Relaxed surfaces of MgZr4O9 (I-4)

Miller indices refer to the conventional cell with roughly a = 8.0 Å, c = 5.1 Å. A slab's termination, or an adsorbate's site, needn't be the most stable one. Unless it was free, the lattice is the bulk crystal's, which may come from another functional.

A (121) slab (4 Mg, 36 O and 16 Zr atoms), relaxed in r2SCAN with the first 25 atoms held:
56
Lattice="6.1728 0 0 -2.9988 8.9598 0 0 0 25.6998" pbc="T T F"
O 4.144 3.574 10.711
O -1.722 6.689 10.808
O 0.807 5.367 11.191
Zr 0.142 3.406 11.282
Mg 0 0 11.44
Zr 2.89 5.31 11.402
Zr 0.131 7.416 11.389
Zr 3.186 1.788 11.688
O 2.148 7.346 12.022
O 5.351 1.704 12.087
O 1.846 0.051 12.206
O 2.118 3.484 12.364
O -0.355 3.85 13.344
O 3.561 5.637 13.336
O 0.088 7.198 13.629
O 3.393 1.354 13.726
O 5.922 0.031 14.109
Zr 2.258 7.03 14.2
Zr 5.246 2.08 14.307
Zr -1.167 8.933 14.319
Mg 2.116 3.624 14.358
Zr -0.871 5.412 14.605
O 1.09 2.01 14.94
O 1.295 5.327 15.005
O 3.962 3.675 15.124
O 2.483 7.483 7.524
O -1.176 5.418 7.77
O 2.136 0.01 7.92
O 5.085 1.746 7.941
O 2.454 2.904 7.909
Zr 1.295 8.78 8.425
Zr 0.97 1.669 8.514
Zr 4.167 3.754 8.547
Zr -1.955 7.165 8.638
Mg 0.886 5.357 8.654
O 0.074 3.627 9.221
O 2.814 5.347 9.291
O 0.307 7.112 9.283
O 3.206 8.856 9.508
O 3.782 0.278 10.492
O 1.46 1.97 10.482
O -1.929 7.097 15.347
O 1.701 7.58 16.153
O 2.5 0.248 16.289
O 5.25 1.969 16.596
O -0.686 5.055 16.76
Zr 1.207 1.626 17.042
O 1.76 3.636 17.054
Zr 1.257 5.804 17.119
Zr 3.839 3.653 17.169
Mg -1.75 7.195 17.391
Zr 4.267 0.097 17.529
O 3.172 5.595 17.821
O 0.176 0.016 17.94
O 3.176 1.83 18.152
O 0.311 7.336 18.23

A (120) slab (6 Mg, 54 O and 24 Zr atoms), relaxed in r2SCAN with the first 28 atoms held:
84
Lattice="5.1112 0 0 0 17.7688 0 0 0 24.8263" pbc="T T F"
O 1.442 10.429 11.054
O 3.874 0.072 11.316
Zr 2.728 1.85 11.343
O 1.114 7.578 11.292
Mg 2.556 5.331 11.525
O 3.793 6.899 11.452
Zr 2.383 12.256 11.452
O 1.278 14.215 11.525
O 3.793 3.762 11.597
Zr 2.383 16.174 11.597
Zr 2.728 8.812 11.706
O 3.874 10.589 11.733
O 1.114 3.083 11.757
O 1.442 0.233 11.996
O 3.997 15.759 12.831
O 1.319 5.403 13.093
Zr 0.172 7.18 13.12
O 3.669 12.909 13.069
O 1.237 12.23 13.229
Zr 4.939 17.587 13.229
O 3.833 1.777 13.302
Mg 0 10.661 13.302
Zr 4.939 3.735 13.374
O 1.237 9.093 13.374
O 3.669 8.413 13.534
Zr 0.172 14.142 13.483
O 1.319 15.92 13.51
O 3.997 5.563 13.773
O 2.527 3.517 7.28
O 1.639 17.69 7.312
O 3.806 7.287 7.739
O 4.002 14.407 7.82
Zr 2.616 1.458 7.926
O 1.506 14.374 7.94
O 3.421 10.797 8.006
Zr 2.69 5.323 8.105
O 1.403 6.913 8.112
Zr 2.636 8.938 8.066
Mg 2.747 12.814 8.233
Zr 2.687 16.016 8.229
O 3.943 17.727 8.241
O 0.784 9.286 8.722
O 4.387 5.216 9.195
Zr 0.138 14.329 9.399
O 1.345 1.739 9.55
Zr 5.052 7.24 9.468
O 1.166 12.355 9.513
O 3.848 2.154 9.596
Mg 0.038 0.13 9.734
O 1.748 4.851 9.803
O 3.624 8.864 9.801
Zr 4.922 10.827 9.791
O 1.203 16.283 9.762
Zr 0.145 3.513 10.05
O 3.819 12.665 10.023
O 3.631 15.52 10.067
O 1.075 0.472 14.76
O 1.264 3.327 14.803
Zr 2.701 12.479 14.777
Zr 2.366 5.165 15.035
O 1.068 7.128 15.026
O 4.304 11.141 15.023
Mg 2.594 15.862 15.092
O 3.759 17.478 15.065
O 1.292 13.838 15.231
O 3.721 3.636 15.314
O 3.901 14.252 15.276
Zr 2.694 1.663 15.427
Zr 2.496 8.751 15.359
O 1.831 10.776 15.632
O 3.34 6.706 16.104
Mg 0.191 3.178 16.594
O 1.388 16.033 16.585
Zr 0.131 17.745 16.598
O 3.958 9.079 16.714
Zr 0.135 10.669 16.721
O 0.866 5.195 16.82
Zr 0.08 7.054 16.76
O 4.062 1.617 16.886
Zr 0.06 14.534 16.901
O 1.446 1.585 17.006
O 1.25 8.705 17.087
O 5.082 12.475 17.547
O 4.195 16.071 17.514

A (312) slab (6 Mg, 54 O and 24 Zr atoms), relaxed in r2SCAN with the first 28 atoms held:
84
Lattice="6.1728 0 0 1.9407 14.5903 0 0 0 24.6776" pbc="T T F"
O 1.722 8.116 11.084
Zr 3.915 11.512 11.378
O 1.939 12.595 11.44
O 6.424 2.669 11.548
Zr 4.341 2.879 11.488
Zr 1.929 6.083 11.546
O 5.936 6.482 11.456
Mg 0 0 11.553
O 4.327 0.766 11.593
O 6.085 10.943 11.553
O 4.025 9.338 11.724
O 3.67 4.817 11.789
Zr 6.042 8.707 11.802
O 4.412 13.579 11.793
O 2.78 2.304 12.875
O 0.821 0.67 13.248
Zr 4.973 5.7 13.169
O 2.997 6.783 13.232
Zr 2.987 0.272 13.338
O 0.97 5.131 13.345
Mg 2.999 8.779 13.345
O 3.25 11.448 13.34
Zr 7.34 11.657 13.279
O 7.326 9.545 13.385
O 5.083 3.527 13.515
Zr 0.927 2.895 13.594
O 5.47 7.768 13.585
O 6.669 13.596 13.58
O 3.782 4.977 7.567
O 4.246 9.424 7.812
O 5.606 1.842 7.946
O 1.799 3.483 7.852
O 2.372 0.21 7.975
O 6.226 6.402 7.982
Zr 6.103 8.546 8.028
O 2.316 12.569 7.998
Zr 3.853 3.094 8.118
O 2.012 7.94 8.121
Zr 2.348 14.559 8.131
Mg 3.805 11.321 8.222
Zr 2.022 5.805 8.279
O 6.739 10.378 8.409
O 6.871 13.972 9.349
Zr 0.83 2.811 9.494
O 5.079 3.788 9.619
Mg 5.195 5.839 9.634
Zr 3.261 8.637 9.615
Zr 7.081 11.895 9.64
O 4.908 12.342 9.559
O 3.285 6.511 9.825
O 5.34 8.269 9.805
O 3.01 2.28 9.858
O 2.776 10.673 9.865
O 0.972 0.637 9.981
O 1.326 4.84 9.979
Zr 5.019 14.525 9.971
O 5.827 11.106 14.848
O 3.979 1.066 15.024
O 3.837 9.425 15.011
Zr 7.956 14.457 15.026
O 4.235 5.388 15.121
Zr 2.16 5.851 15.116
O 3.932 13.991 15.147
Zr 6.082 8.999 15.211
O 6.342 2.06 15.345
Mg 4.209 3.051 15.269
O 2.223 3.622 15.268
O 1.642 7.763 15.283
O 1.949 12.339 15.352
Zr 3.919 11.63 15.585
O 0.718 5.288 16.492
Mg 6.811 11.685 16.64
Zr 3.247 0.102 16.714
O 5.192 7.802 16.659
Zr 2.949 8.727 16.675
O 7.289 9.764 16.733
Zr 0.899 3.132 16.821
Zr 4.9 5.806 16.937
O 7.178 14.455 16.893
O 5.137 12.684 16.984
O 5.067 3.672 17.17
O 3.022 6.524 17.153
O 3.585 10.54 17.232
O 2.115 1.661 17.484

A (211) slab (4 Mg, 36 O and 16 Zr atoms), relaxed in r2SCAN with the first 21 atoms held:
56
Lattice="6.1728 0 0 2.9988 8.9598 0 0 0 26.5224" pbc="T T F"
O 1.026 0.224 11.198
Zr 6.042 8.581 11.401
O 5.936 6.331 11.507
Zr 8.102 5.959 11.675
O 3.67 4.767 12.166
Zr 4.341 2.807 12.258
O 6.424 2.614 12.36
O 4.327 0.759 12.785
Mg 0 0 12.899
O 2.997 6.982 13.187
Zr 4.973 5.908 13.342
O 5.47 8.017 13.336
O 7.143 5.386 13.628
O 2.78 2.522 13.733
O 5.083 3.848 14.116
Zr 7.1 3.245 14.319
O 0.821 0.995 14.425
Zr 2.987 0.623 14.592
O 7.727 8.39 15.083
Zr 2.225 6.431 15.176
O 4.308 6.238 15.278
O 3.668 0.707 7.397
Zr 6.625 7.745 7.741
O 8.543 7.386 7.794
O 3.973 4.139 7.997
O 6.486 5.704 8.149
O 1.876 2.841 8.58
Zr 2.179 4.889 8.592
Zr 3.933 2.259 8.727
O 5.853 1.111 9.09
O 5.381 8.033 9.286
Zr 3.307 8.173 9.478
Mg 5.241 5.241 9.794
O 3.347 6.071 9.891
O 5.125 3.276 10.235
Zr 0.868 2.314 10.383
O 7.564 4.413 10.437
O 3.074 1.712 10.622
O 7.865 7.851 10.714
O 2.294 4.345 15.821
Mg 4.302 3.675 16.013
O 3.963 1.686 16.131
O 6.346 2.726 16.151
Zr 5.974 0.602 16.33
O 1.979 0.026 16.412
O 6.82 6.304 16.5
O 3.017 7.4 17.022
Zr 4.96 6.677 17.257
Zr 7.231 4.238 17.64
O 5.097 4.693 17.623
Zr 3.067 0.921 17.912
O 5.053 0.479 18.166
O 1.985 2.492 18.318
Mg 7.755 7.336 18.394
O 5.82 7.929 18.634
O 7.869 5.484 18.891
